Relaxed surfaces of Mg2SiO4 (Pnma)

Miller indices refer to the conventional cell with roughly a = 10.2 Å, b = 6.0 Å, c = 4.8 Å. A slab's termination, or an adsorbate's site, needn't be the most stable one. Unless it was free, the lattice is the bulk crystal's, which may come from another functional.

A (301) slab (32 Mg, 64 O and 16 Si atoms), relaxed in r2SCAN:
112
Lattice="5.9745 0 0 0 17.5196 0 0 0 25.3213" pbc="T T F"
O 1.494 13.379 7.323
O 1.494 16.252 7.272
O 0.219 7.661 7.861
O 2.768 7.661 7.861
O 3.098 10.642 7.948
O 5.864 10.642 7.948
Si 1.494 6.757 7.974
Si 1.494 14.861 8.018
Mg 1.494 9.469 8.075
O 4.481 5.173 8.25
Mg 1.494 0.375 8.286
O 1.494 5.219 8.337
O 4.481 2.418 8.425
Mg 0.117 12.585 8.539
Mg 2.871 12.585 8.539
Mg 3.104 3.922 8.557
Mg 5.857 3.922 8.557
O 1.494 2.432 8.786
Mg 4.481 7.023 8.758
Si 4.481 10.453 8.781
O 0.16 14.655 9.045
O 2.828 14.655 9.045
O 3.214 0.082 9.206
O 5.747 0.082 9.206
Mg 4.481 15.82 9.198
Si 4.481 1.118 9.34
O 4.481 11.949 9.6
O 4.481 9.174 9.804
O 1.494 12.28 9.991
O 1.494 9.513 10.092
Si 1.494 2.756 10.418
O 0.217 3.764 10.619
O 2.77 3.764 10.619
O 3.146 6.695 10.668
O 5.816 6.695 10.668
Mg 1.494 14.258 10.787
Mg 1.494 5.479 10.94
Si 1.494 10.954 10.91
O 4.481 1.411 10.979
Mg 3.003 8.75 11.211
Mg 5.959 8.75 11.211
O 4.481 16.094 11.228
Mg 2.998 0.041 11.324
Mg 5.964 0.041 11.324
O 1.494 1.443 11.363
Si 4.481 6.532 11.613
O 1.494 16.151 11.577
Mg 4.481 3.319 11.714
Mg 4.481 11.976 11.691
O 0.182 10.792 11.872
O 2.806 10.792 11.872
O 3.183 13.767 11.914
O 5.778 13.767 11.914
Si 4.481 14.744 12.115
O 4.481 7.997 12.404
O 4.481 5.259 12.616
O 1.494 8.394 12.705
O 1.494 5.656 12.917
Si 1.494 16.428 13.206
O 3.169 2.861 13.449
O 5.793 2.861 13.449
O 0.196 17.405 13.407
O 2.791 17.405 13.407
Mg 1.494 1.677 13.63
Mg 1.494 10.333 13.608
Si 1.494 7.121 13.708
O 4.481 15.021 13.744
O 4.481 12.21 13.958
Mg 0.011 13.611 13.997
Mg 2.977 13.611 13.997
Mg 0.016 4.902 14.11
Mg 2.972 4.902 14.11
O 1.494 15.079 14.093
O 1.494 12.242 14.342
Si 4.481 2.699 14.411
Mg 4.481 8.174 14.381
Mg 4.481 16.915 14.534
O 0.159 6.958 14.653
O 2.828 6.958 14.653
O 3.204 9.889 14.703
O 5.758 9.889 14.703
Si 4.481 10.897 14.903
O 4.481 4.14 15.229
O 4.481 1.373 15.331
O 1.494 4.479 15.518
O 1.494 1.704 15.721
Si 1.494 12.535 15.981
O 0.227 13.57 16.115
O 2.76 13.57 16.115
Mg 1.494 15.353 16.123
O 3.147 16.517 16.276
O 5.815 16.517 16.276
Si 1.494 3.2 16.54
O 4.481 11.221 16.535
Mg 1.494 6.63 16.563
Mg 3.104 1.068 16.782
Mg 5.858 1.068 16.782
Mg 0.117 9.731 16.765
Mg 2.87 9.731 16.765
O 1.494 11.235 16.896
O 4.481 8.434 16.984
Mg 4.481 13.278 17.035
O 1.494 8.479 17.071
Mg 4.481 4.183 17.246
Si 4.481 6.896 17.348
Si 4.481 16.312 17.303
O 0.111 3.011 17.373
O 2.877 3.011 17.373
O 3.206 5.991 17.46
O 5.755 5.991 17.46
O 4.481 0.274 17.999
O 4.481 14.92 18.05

A (021) slab (40 Mg, 80 O and 20 Si atoms), relaxed in r2SCAN:
140
Lattice="10.1835 0 0 0 11.2259 0 0 0 27.0459" pbc="T T F"
O 9.274 9.034 6.974
O 0.222 3.313 7.185
O 8.969 5.582 7.188
O 8.504 0.45 7.256
O 3.15 0.518 7.569
Mg 10.093 1.523 7.61
Mg 7.55 4.301 7.818
Mg 8.806 7.438 7.784
Si 10.158 4.703 7.865
Si 9.17 10.331 7.856
Mg 2.225 10.113 8.141
O 0.511 10.936 8.267
O 6.785 2.723 8.425
O 5.994 5.339 8.392
O 1.176 5.483 8.548
O 5.677 11.145 8.48
O 6.983 7.88 8.605
O 1.943 8.256 8.719
Si 4.183 0.48 8.779
Mg 7.316 0.931 8.837
Mg 5.227 3.565 9.095
Mg 5.388 9.325 9.119
Mg 2.848 6.395 9.227
O 9.096 4.372 9.35
Si 6.104 6.671 9.263
O 8.543 10.194 9.405
O 4.636 7.379 9.543
O 9.489 1.741 9.583
O 4.181 1.872 9.7
O 9.689 7.538 9.698
O 3.622 10.364 9.655
O 3.516 4.591 9.999
Si 1.01 8.15 10.029
Mg 10.156 11.2 10.236
Si 9.466 3.106 10.385
Mg 0.211 5.686 10.378
Mg 8.007 8.506 10.398
Mg 2.472 2.724 10.518
O 6.758 6.535 10.773
O 0.74 3.689 10.908
O 1.706 6.901 10.891
O 0.948 9.509 10.926
O 6.15 9.344 10.982
O 6.856 0.788 11.095
O 5.73 3.921 11.102
O 1.756 0.986 11.169
Mg 5.225 1.985 11.548
Si 4.241 4.51 11.469
Mg 2.914 10.385 11.533
Mg 5.156 7.632 11.594
O 8.586 3.147 11.766
Mg 7.387 4.869 11.752
Si 6.144 10.734 11.814
O 9.323 5.761 12.148
O 4.638 0.101 12.194
O 9.698 0.349 12.25
O 3.555 3.203 12.202
O 4.229 5.897 12.295
O 8.596 8.409 12.326
O 3.51 8.647 12.477
Si 1.02 0.908 12.623
Mg 7.989 1.291 12.804
Mg 0.103 4.021 12.837
Mg 2.346 6.821 12.846
Mg 0.063 9.627 12.801
Si 9.312 7.121 13.039
O 6.831 10.632 13.301
O 1.717 10.83 13.332
O 0.617 7.728 13.415
O 6.121 2.179 13.479
O 1.03 2.265 13.507
O 5.709 7.943 13.571
O 6.809 4.841 13.654
O 1.739 5.039 13.685
Si 4.221 8.55 13.947
Mg 5.195 0.424 14.149
Mg 7.438 8.85 14.14
Mg 2.898 3.154 14.182
Mg 5.155 6.043 14.185
Si 6.112 3.537 14.364
O 8.602 7.023 14.509
O 4.606 4.096 14.736
O 3.504 7.261 14.66
O 9.321 9.773 14.691
O 8.647 1.242 14.784
O 9.729 4.344 14.793
O 4.232 9.91 14.838
O 3.494 1.297 15.22
Si 1.052 4.937 15.172
Mg 2.295 10.802 15.234
Mg 0.134 2.46 15.438
Mg 0.065 8.039 15.392
Mg 8.006 5.286 15.453
Si 9.333 11.161 15.517
O 6.848 3.459 15.817
O 0.639 0.524 15.884
O 1.764 3.657 15.891
O 1.058 6.327 16.004
O 5.832 0.756 16.078
O 6.04 6.162 16.06
O 6.797 8.77 16.095
O 1.667 9.136 16.213
Mg 7.563 1.721 16.468
Si 4.374 1.339 16.601
Mg 2.915 7.164 16.588
Mg 5.303 9.985 16.608
Mg 5.065 4.47 16.75
Si 6.102 7.52 16.957
O 8.608 11.079 16.987
O 9.273 2.573 17.286
O 8.713 5.307 17.331
O 4.597 8.132 17.288
O 4.398 2.704 17.403
O 9.727 8.292 17.443
O 4.005 0.073 17.636
O 3.452 5.477 17.581
Si 1.013 9 17.723
Mg 7.94 9.276 17.759
Mg 0.135 0.88 17.891
Mg 0.296 6.345 17.867
Mg 2.224 3.514 18.149
Si 9.274 3.965 18.207
O 7.034 7.414 18.267
O 1.891 7.791 18.381
O 6.268 10.188 18.438
O 0.585 4.526 18.506
O 1.693 1.722 18.561
O 0.902 10.332 18.594
O 5.603 4.735 18.719
Mg 7.317 5.558 18.845
Si 4.078 5.34 19.13
Si 5.066 10.968 19.121
Mg 2.458 0.144 19.168
Mg 3.714 8.233 19.202
Mg 5.002 2.922 19.377
O 8.242 3.927 19.417
O 3.412 3.995 19.73
O 5.314 1.131 19.801
O 3.877 10.089 19.798
O 4.183 6.637 20.012

A (100) slab (8 Mg, 16 O and 4 Si atoms), relaxed in r2SCAN:
28
Lattice="4.752 0 0 0 5.9745 0 0 0 23.9573" pbc="T T F"
Mg 2.571 1.494 7.592
O 3.399 3.147 7.75
O 3.399 5.815 7.75
Si 2.751 4.481 8.428
O 1.16 4.481 8.598
O 1.242 1.494 8.943
Mg 0.012 3.036 9.422
Mg 0.012 5.926 9.422
O 3.463 4.481 9.945
O 3.6 1.494 10.323
Si 1.992 1.494 10.448
O 1.29 0.195 11.136
O 1.29 2.792 11.136
Mg 2.33 4.481 11.663
Mg 4.706 1.494 12.294
O 3.666 3.182 12.821
O 3.666 5.78 12.821
Si 4.368 4.481 13.509
O 1.224 4.481 13.634
O 1.087 1.494 14.012
Mg 2.388 0.049 14.535
Mg 2.388 2.939 14.535
O 3.618 4.481 15.015
O 3.536 1.494 15.36
Si 0.375 1.494 15.53
O 1.023 0.16 16.207
O 1.023 2.827 16.207
Mg 0.195 4.481 16.365

A (011) slab (24 Mg, 48 O and 12 Si atoms), relaxed in r2SCAN:
84
Lattice="7.6339 0 0 0 10.1835 0 0 0 25.5958" pbc="T T F"
O 4.666 6 6.998
O 0.764 10.115 7.281
Mg 6.344 6.635 7.433
Mg 0.412 1.805 8.245
O 2.269 6.722 8.232
O 6.342 8.404 8.171
O 6.134 3.147 8.274
Si 3.748 6.074 8.286
Si 0.036 9.363 8.444
O 2.399 1.882 8.502
Mg 4.181 2.86 8.54
O 3.371 4.562 8.92
O 7.08 5.613 8.959
O 6.956 0.488 9.239
Mg 1.439 5.183 9.17
O 3.265 9.556 9.229
Mg 5.17 9.852 9.267
Si 6.677 4.065 9.493
O 4.475 6.743 9.65
Si 2.861 0.869 9.685
O 0.538 3.473 9.829
O 0.636 8.553 9.777
O 4.375 1.486 10.009
Mg 2.55 7.893 9.976
Mg 6.449 7.323 10.143
O 5.696 4.141 10.8
Mg 3.855 5.128 10.853
O 1.956 6.031 10.906
O 1.835 0.868 10.966
O 5.744 9.055 11.017
Mg 7.599 10.072 11.007
Mg 1.209 2.762 11.703
Mg 5.051 2.17 11.788
O 3.183 3.371 11.947
O 7.113 6.669 11.896
O 3.273 8.432 12.001
O 6.996 1.606 12.066
Si 0.949 6.006 12.159
Si 4.733 9.122 12.27
O 0.536 4.475 12.641
O 4.317 0.47 12.75
Mg 6.172 5.008 12.765
O 4.176 5.562 12.846
Mg 2.321 10.1 12.831
O 0.323 9.567 12.955
Si 3.76 4.03 13.326
Si 7.544 0.914 13.437
O 1.496 6.698 13.53
O 5.22 3.34 13.595
O 5.31 8.462 13.649
O 1.38 1.577 13.699
Mg 3.442 7.261 13.808
Mg 7.284 7.853 13.893
O 2.749 3.963 14.578
Mg 0.894 4.981 14.589
O 6.658 5.96 14.63
Mg 4.638 0.037 14.743
O 6.537 0.94 14.69
O 2.797 9.232 14.795
Mg 2.044 2.231 15.453
Mg 5.943 2.801 15.62
O 4.118 6.578 15.587
O 0.223 3.461 15.819
O 0.321 8.565 15.766
O 4.017 1.651 15.946
Si 5.632 5.96 15.911
Si 1.816 9.157 16.103
Mg 3.323 4.76 16.329
Mg 7.053 0.091 16.426
O 5.228 4.465 16.367
O 1.536 5.58 16.357
O 1.413 0.521 16.637
O 5.121 9.654 16.676
O 6.094 6.974 17.094
Mg 4.312 7.952 17.056
Si 0.823 4.272 17.152
Si 4.745 0.982 17.31
O 2.359 8.239 17.322
O 6.224 1.63 17.364
O 2.15 3.312 17.425
Mg 0.447 6.897 17.351
Mg 2.149 1.544 18.163
O 0.094 5.023 18.315
O 3.827 0.908 18.598

A (121) slab (40 Mg, 80 O and 20 Si atoms), relaxed in r2SCAN:
140
Lattice="11.2259 0 0 4.0231 10.4928 0 0 0 26.569" pbc="T T F"
O 4.098 3.938 7.208
O 7.672 0.371 7.483
O 10.287 1.462 7.525
O 4.452 1.26 7.67
O 12.192 7.696 7.854
O 6.749 8.274 7.961
O 9.5 8.688 8.099
Mg 8.043 9.876 8.056
Si 3.957 2.716 8.22
Mg 5.52 4.817 8.213
Si 8.962 0.967 8.256
Mg 6.351 1.579 8.345
Si 11.651 6.288 8.3
O 4.071 8.901 8.335
Mg 11.89 1.894 8.407
Mg 8.415 7.182 8.358
Mg 2.878 7.273 8.356
O 12.896 5.372 8.57
O 10.155 5.848 8.589
O 4.753 6.507 8.726
Mg 11.207 9.289 8.723
O 7.441 5.242 8.792
Si 5.382 8.07 8.772
O 8.234 2.311 9.02
O 2.513 2.517 9.027
Mg 9.284 3.962 9.133
O 5.241 3.11 9.279
O 13.126 10.439 9.573
O 11.076 3.287 9.699
O 6.306 0.426 9.995
O 7.666 10.201 9.993
O 0.541 0.862 10.163
Mg 1.727 4.233 10.251
Mg 14.818 9.565 10.254
Si 7.534 5.596 10.406
O 8.129 7.123 10.419
O 13.918 7.547 10.397
O 5.473 8.274 10.415
O 11.269 8.166 10.647
Si 4.954 0.217 10.83
Mg 2.46 1.21 10.774
Mg 8.039 1.211 10.786
Mg 4.439 6.537 10.815
Si 11.183 2.202 10.93
Mg 10.003 6.539 10.894
O 8.833 4.753 10.962
O 3.458 4.644 11.235
O 6.154 5.379 11.209
O 11.942 5.796 11.217
Si 12.554 7.346 11.23
Mg 5.287 3.373 11.326
Mg 7.192 8.674 11.419
O 4.345 1.596 11.527
O 9.799 1.995 11.73
O 1.278 2.704 11.754
O 7.056 2.627 12.077
O 9.058 9.679 12.098
O 14.867 9.632 12.354
O 6.302 10.365 12.413
O 7.732 0.213 12.605
Mg 8.873 3.643 12.748
Si 3.543 4.968 12.839
O 12.636 7.67 12.835
Mg 10.813 8.906 12.765
O 4.122 6.521 12.855
O 9.901 6.925 12.891
O 7.237 7.586 13.179
Si 4.933 10.135 13.233
Mg 4.023 0.61 13.284
Mg 9.636 0.61 13.284
Si 7.137 1.577 13.336
Mg 6.035 5.856 13.284
Mg 11.648 5.856 13.284
O 4.832 4.126 13.39
O 10.659 4.042 13.734
O 2.169 4.787 13.678
O 7.947 5.191 13.714
Si 8.526 6.743 13.73
Mg 1.257 2.806 13.804
Mg 3.197 8.069 13.821
O 11.54 1.006 13.964
O 5.768 1.347 14.156
O 8.428 2.08 14.215
O 3.011 2.033 14.471
O 5.014 9.085 14.492
O 10.791 9.008 14.815
O 13.496 9.717 14.839
O 7.724 10.116 15.042
Mg 4.878 3.038 15.15
Mg 6.782 8.339 15.243
Si 10.742 4.366 15.339
O 8.611 7.068 15.334
O 11.353 5.916 15.352
O 5.915 6.333 15.36
O 3.236 6.958 15.607
Si 12.112 9.51 15.639
Si 3.092 1.002 15.739
Mg 2.067 5.172 15.675
Mg 0.007 0.008 15.783
Mg 5.586 0.009 15.795
Mg 7.631 5.175 15.754
O 12.026 3.546 15.922
O 3.941 4.589 16.15
O 6.596 3.438 16.154
O 9.377 4.165 16.172
Si 4.536 6.116 16.163
Mg 8.478 2.147 16.315
Mg 10.342 7.479 16.318
O 7.506 0.357 16.406
O 1.741 0.793 16.574
O 4.403 1.511 16.576
O 12.219 8.425 16.87
O 10.169 1.273 16.996
O 6.828 8.602 17.29
Mg 14.011 7.75 17.436
O 9.557 9.195 17.542
O 3.835 9.401 17.549
Mg 12.088 2.423 17.846
Si 6.687 3.642 17.797
O 7.316 5.205 17.843
O 4.628 6.47 17.777
O 13.141 5.864 17.98
O 10.399 6.34 17.999
O 7.999 2.811 18.234
Mg 9.191 4.439 18.213
Mg 3.654 4.53 18.211
Mg 11.405 9.818 18.162
Mg 5.718 10.133 18.224
Si 10.31 0.252 18.313
Si 11.645 5.424 18.269
Si 8.113 8.996 18.349
Mg 6.549 6.895 18.356
Mg 4.027 1.836 18.513
O 2.57 3.024 18.47
O 5.321 3.438 18.608
O 11.104 4.016 18.715
O 7.618 10.451 18.899
O 13.009 10.25 19.044
O 0.375 0.849 19.086
O 7.971 7.774 19.361

A (101) slab (24 Mg, 48 O and 12 Si atoms), relaxed in r2SCAN:
84
Lattice="5.9745 0 0 0 11.2377 0 0 0 27.2387" pbc="T T F"
Mg 5.698 1.756 7.538
O 0.009 5.327 7.647
O 3.239 5.433 7.619
Mg 2.809 7.282 7.594
O 4.419 0.432 7.706
O 1.361 0.824 8.118
Si 4.67 5.789 8.433
Mg 1.617 4.56 8.48
O 4.467 7.444 8.545
O 1.515 8.168 8.645
Mg 1.415 10.181 8.75
O 0.228 2.895 9.014
O 2.787 2.967 9.088
Si 4.413 11.148 9.208
Si 1.569 1.946 9.321
O 3.139 10.221 9.627
O 5.686 10.195 9.637
O 4.556 5.205 9.993
O 1.544 5.754 10.05
Si 1.485 7.404 10.087
Mg 4.472 3.092 10.227
Mg 4.482 8.573 10.274
O 4.459 1.026 10.44
O 1.506 1.245 10.792
O 0.182 7.682 11.019
O 2.789 7.713 11.031
Mg 0.023 5.599 11.441
Mg 3.051 5.641 11.433
Mg 5.941 0.003 11.47
Mg 2.989 11.222 11.489
O 5.803 3.547 11.949
O 3.208 3.563 11.954
O 4.467 9.928 12.102
O 1.477 10.176 12.427
Mg 1.518 2.574 12.605
Mg 1.492 8.147 12.735
Si 4.508 3.901 12.896
O 4.514 5.559 12.881
O 1.52 5.982 12.865
O 0.189 0.955 13.329
O 2.78 0.95 13.34
Si 4.467 9.22 13.548
Si 1.48 0.009 13.691
O 3.176 8.273 13.91
O 5.767 8.278 13.899
Si 1.521 5.327 14.342
O 4.507 3.246 14.373
O 1.527 3.669 14.357
Mg 4.479 1.081 14.504
Mg 4.506 6.654 14.634
O 4.465 10.29 14.812
O 1.48 10.538 15.136
O 0.221 5.665 15.285
O 2.816 5.681 15.29
Mg 0.002 9.243 15.75
Mg 0.063 3.587 15.806
Mg 3.011 3.629 15.798
Mg 2.954 9.225 15.768
O 3.169 1.546 16.22
O 5.776 1.515 16.208
O 4.493 7.984 16.447
O 1.472 8.202 16.799
Mg 1.495 0.656 16.965
Mg 1.485 6.136 17.012
Si 4.472 1.824 17.152
O 4.532 3.474 17.188
O 1.569 4.023 17.245
O 0.152 10.245 17.612
O 2.698 10.271 17.602
Si 4.557 7.283 17.918
Si 1.426 9.318 18.03
O 3.215 6.334 18.224
O 5.774 6.261 18.15
Mg 4.402 10.285 18.488
O 4.503 1.061 18.594
O 1.48 1.785 18.693
Si 1.682 3.439 18.806
Mg 4.604 4.668 18.759
O 4.348 8.404 19.12
O 1.432 8.796 19.532
Mg 5.796 1.946 19.644
O 0.252 3.795 19.62
O 2.996 3.901 19.592
Mg 2.711 7.472 19.7

A (010) slab (16 Mg, 32 O and 8 Si atoms), relaxed in r2SCAN:
56
Lattice="4.752 0 0 0 10.1835 0 0 0 26.269" pbc="T T F"
O 3.424 1.3 7.357
Mg 4.463 9.575 7.494
O 4.165 7.541 7.577
O 3.951 4.696 8.346
Si 4.56 6.226 8.515
O 0.994 0.726 8.595
Si 2.614 0.861 8.682
Mg 4.55 2.806 8.658
O 1.407 6.187 8.65
O 3.239 9.557 8.987
Mg 2.45 7.778 9.07
O 3.309 1.712 9.917
Mg 2.46 4.997 9.85
O 3.771 6.638 9.957
O 1.037 3.374 10.197
Mg 4.682 0.061 10.3
O 1.257 8.525 10.504
Si 0.37 4.124 11.497
O 3.501 4.104 11.508
O 1.096 5.598 11.512
Mg 4.735 7.304 11.595
O 1.286 0.58 11.728
Mg 2.417 2.275 11.707
Si 1.994 9.265 11.77
O 3.607 9.297 11.759
O 1.054 3.419 12.828
Mg 2.378 5.102 12.973
O 1.303 8.572 13.072
O 3.679 6.703 13.197
Mg 0.002 10.173 13.296
O 3.43 1.673 13.441
O 3.662 4.512 14.541
O 1.231 5.978 14.51
Si 4.37 6.011 14.499
Mg 0.041 2.816 14.562
Mg 2.359 7.972 14.674
O 1.125 0.988 14.761
Si 2.746 0.968 14.772
O 3.472 9.678 14.757
O 3.633 6.75 15.765
Mg 2.306 5.03 15.969
O 3.413 1.718 16.072
O 1.395 8.638 16.312
Mg 0.084 0.095 16.419
O 0.933 3.38 16.352
Mg 0.074 7.497 17.199
O 0.863 5.718 17.282
Mg 2.174 2.286 17.611
Si 0.238 4.231 17.587
O 3.783 9.088 17.619
O 3.37 4.366 17.674
Si 2.184 9.049 17.754
O 1.575 0.396 17.923
O 1.789 7.735 18.692
Mg 2.087 5.701 18.775
O 1.048 3.791 18.912

A (201) slab (24 Mg, 48 O and 12 Si atoms), relaxed in r2SCAN with the first 36 atoms held:
84
Lattice="5.9745 0 0 0 13.9295 0 0 0 25.3185" pbc="T T F"
O 1.494 8.508 10.634
O 1.494 1.44 10.745
Mg 4.481 3.311 10.706
Mg 0 0 10.922
Mg 2.987 0 10.922
Mg 1.494 10.618 11.139
O 4.481 12.489 11.1
O 4.481 5.421 11.21
O 1.494 5.846 11.322
O 1.494 12.63 11.516
Si 1.494 7.423 11.831
O 3.182 10.37 12.303
O 5.779 10.37 12.303
Si 4.481 11.37 12.265
O 3.182 3.234 12.487
O 5.779 3.234 12.487
Mg 4.481 8.598 12.503
Mg 0 5.344 12.659
Mg 2.987 5.344 12.659
Mg 1.494 2.089 12.815
O 0.195 7.454 12.832
O 2.792 7.454 12.832
O 0.195 0.317 13.015
O 2.792 0.317 13.015
Si 1.494 13.247 13.054
Si 4.481 3.264 13.487
O 4.481 11.987 13.803
O 4.481 4.841 13.997
O 1.494 5.266 14.108
Mg 4.481 0.069 14.18
O 1.494 12.127 14.219
Mg 0 10.687 14.396
Mg 2.987 10.687 14.396
Mg 1.494 7.376 14.613
O 4.481 9.247 14.574
O 4.481 2.179 14.684
O 1.494 4.383 7.193
O 1.493 11.847 7.226
Mg 0.098 3.164 7.521
Mg 2.889 3.163 7.521
O 4.481 1.932 7.616
O 1.494 9.058 7.867
Mg 1.494 13.639 7.898
O 1.494 1.759 8.078
Si 1.494 10.643 8.255
Si 4.481 0.752 8.763
O 3.231 13.62 8.798
O 5.731 13.62 8.798
O 3.135 6.498 9.044
O 5.826 6.496 9.043
Mg 1.494 5.371 9.056
Mg 0.107 8.505 9.211
Mg 2.882 8.507 9.213
Mg 4.481 11.83 9.161
O 0.158 10.678 9.292
O 2.83 10.678 9.291
O 0.17 3.478 9.525
O 2.817 3.478 9.524
Si 1.494 2.535 9.582
Si 4.481 6.492 9.951
O 4.481 1.29 10.325
O 4.483 8.127 10.427
O 1.547 2.585 14.921
O 1.564 9.458 15.057
Si 1.537 4.235 15.398
O 3.139 7.004 15.583
Si 4.249 8.131 15.8
Mg 4.502 5.441 15.898
O 0.011 0.025 16.001
O 3.335 0.091 15.987
O 5.618 7.316 16.009
Mg 5.921 2.24 16.083
Mg 1.726 12.965 16.091
Mg 3.175 2.229 16.164
O 0.147 4.243 16.242
O 2.906 4.217 16.279
O 2.762 11.314 16.428
Si 1.931 9.9 16.617
Si 4.662 0.047 17.037
O 3.416 9.09 17.05
O 0.516 10.203 17.311
O 4.631 1.618 17.474
Mg 4.603 10.854 17.541
O 4.7 12.711 17.987
